Relaxed structures: Fm-3m Pt(100) on Fd-3m HfMo2(100)

4 cells of Pt(100) on 1 of HfMo2(100), with [01-1] along [011]; the film is strained by −4.3% and −4.3% in the plane and +5.8% along its normal. The learned potential PET-MAD placed the film on the substrate, for up to three pairs of terminations. DFT then relaxed up to 6 Å on each side of the interface, with the rest of the substrate held and the rest of the film rigid, and the same atoms of each slab alone.

The interface (Hf7Mo14Pt24), relaxed in r2SCAN+rVV10:
45
Lattice="5.3282 0 0 0 5.3282 0 0 0 38.4" pbc="T T F"
Hf 0.024 2.668 7.115
Mo 2.662 1.257 7.858
Mo 2.671 4.07 7.86
Hf 0.009 0.003 8.783
Mo 1.336 2.664 9.703
Mo 4.005 2.664 9.697
Hf 2.667 0.001 10.62
Mo 0.001 1.327 11.559
Mo 0.001 3.995 11.557
Hf 2.664 2.664 12.492
Mo 1.332 0 13.434
Mo 3.996 0 13.434
Hf 0.006 2.664 14.359
Mo 2.658 1.325 15.316
Mo 2.659 4.005 15.315
Hf 5.321 0 16.293
Mo 4.035 2.664 17.078
Mo 1.331 2.664 17.178
Hf 2.615 5.327 18.306
Mo 5.258 1.329 19.083
Mo 5.257 4.001 19.082
Pt 2.904 2.658 19.481
Pt 1.231 0.002 20.91
Pt 3.811 0.003 20.919
Pt 0.903 2.667 21.135
Pt 2.446 1.34 23.043
Pt 2.445 3.995 23.043
Pt 5.068 1.325 23.081
Pt 5.068 4.009 23.081
Pt 3.787 0.003 25.135
Pt 1.103 2.667 25.125
Pt 3.761 2.667 25.143
Pt 1.126 0.003 25.186
Pt 2.455 1.334 27.246
Pt 5.119 1.334 27.246
Pt 2.455 3.998 27.246
Pt 5.119 3.998 27.246
Pt 1.121 0.001 29.322
Pt 3.785 0.001 29.322
Pt 1.121 2.665 29.322
Pt 3.785 2.665 29.322
Pt 2.452 1.335 31.355
Pt 5.116 1.335 31.355
Pt 2.452 3.999 31.355
Pt 5.116 3.999 31.355

The strained slab of Fm-3m Pt(100) alone (Pt24), relaxed in r2SCAN+rVV10:
24
Lattice="5.3282 0 0 0 5.3282 0 0 0 24" pbc="T T F"
Pt 1.074 0.003 6.815
Pt 3.738 0.003 6.815
Pt 1.074 2.667 6.815
Pt 3.738 2.667 6.815
Pt 2.407 1.335 8.855
Pt 5.071 1.335 8.855
Pt 2.407 3.999 8.855
Pt 5.071 3.999 8.855
Pt 1.075 0.003 10.928
Pt 3.739 0.003 10.928
Pt 1.075 2.667 10.928
Pt 3.739 2.667 10.928
Pt 2.407 1.333 13.032
Pt 5.071 1.333 13.032
Pt 2.407 3.997 13.032
Pt 5.071 3.997 13.032
Pt 1.073 0 15.109
Pt 3.737 0 15.109
Pt 1.073 2.664 15.109
Pt 3.737 2.664 15.109
Pt 2.404 1.334 17.142
Pt 5.068 1.334 17.142
Pt 2.404 3.998 17.142
Pt 5.068 3.998 17.142

The interface (Hf7Mo14Pt24), relaxed in r2SCAN+rVV10:
45
Lattice="5.3282 0 0 0 5.3282 0 0 0 38.4" pbc="T T F"
Mo 2.673 1.129 7.248
Mo 2.672 4.164 7.227
Hf 0.011 0.002 8.102
Mo 1.333 2.67 8.958
Mo 4.009 2.666 8.96
Hf 2.67 5.327 9.944
Mo 0.003 1.328 10.836
Mo 0.003 3.996 10.842
Hf 2.665 2.665 11.786
Mo 1.332 0 12.722
Mo 3.996 0 12.722
Hf 0 2.664 13.663
Mo 2.667 1.329 14.59
Mo 2.667 4.001 14.591
Hf 0.003 0.002 15.574
Mo 4.034 2.667 16.429
Mo 1.322 2.667 16.467
Hf 2.674 0.003 17.359
Mo 0.026 1.325 18.503
Mo 0.025 4.012 18.506
Hf 2.717 2.668 18.909
Pt 3.546 0.008 20.066
Pt 0.967 0.008 20.674
Pt 1.093 2.673 20.865
Pt 3.855 2.674 21.1
Pt 2.485 1.312 22.934
Pt 2.486 4.043 22.931
Pt 5.167 1.311 22.984
Pt 5.168 4.04 22.984
Pt 1.18 0.012 25.017
Pt 3.847 2.677 25.024
Pt 3.835 0.013 25.052
Pt 1.187 2.677 25.074
Pt 2.517 1.345 27.14
Pt 5.181 1.345 27.14
Pt 2.517 4.009 27.14
Pt 5.181 4.009 27.14
Pt 1.183 0.011 29.216
Pt 3.847 0.011 29.216
Pt 1.183 2.675 29.216
Pt 3.847 2.675 29.216
Pt 2.515 1.345 31.249
Pt 5.179 1.345 31.249
Pt 2.515 4.009 31.249
Pt 5.179 4.009 31.249

The interface (Hf7Mo14Pt24), relaxed in r2SCAN+rVV10:
45
Lattice="5.3282 0 0 0 5.3282 0 0 0 38.4" pbc="T T F"
Mo 2.658 1.357 7.126
Hf 0.003 0.067 7.895
Mo 3.989 2.65 8.635
Mo 1.343 2.651 8.639
Hf 2.667 0.009 9.608
Mo 0.002 3.992 10.497
Mo 0.002 1.338 10.569
Hf 2.663 2.676 11.477
Mo 1.332 0 12.403
Mo 3.996 0 12.403
Hf 0 2.664 13.345
Mo 2.664 3.974 14.245
Mo 2.664 1.351 14.263
Hf 5.327 5.316 15.239
Mo 1.279 2.657 16.201
Mo 4.047 2.657 16.201
Hf 2.663 5.318 16.772
Mo 5.326 1.151 18.34
Mo 5.326 4.158 18.303
Hf 2.662 2.662 18.811
Mo 2.662 5.325 19.242
Pt 1.284 1.355 20.907
Pt 4.037 1.355 20.909
Pt 1.285 3.968 20.904
Pt 4.04 3.968 20.903
Pt 2.662 5.325 23.044
Pt 2.662 2.661 23.065
Pt 5.326 2.662 23.055
Pt 5.326 5.325 23.076
Pt 1.331 1.327 25.145
Pt 3.991 1.327 25.145
Pt 1.331 3.993 25.145
Pt 3.992 3.993 25.145
Pt 2.66 2.659 27.241
Pt 5.324 2.659 27.241
Pt 2.66 5.323 27.241
Pt 5.324 5.323 27.241
Pt 1.326 1.326 29.317
Pt 3.99 1.326 29.317
Pt 1.326 3.99 29.317
Pt 3.99 3.99 29.317
Pt 2.658 2.66 31.35
Pt 5.322 2.66 31.35
Pt 2.658 5.324 31.35
Pt 5.322 5.324 31.35
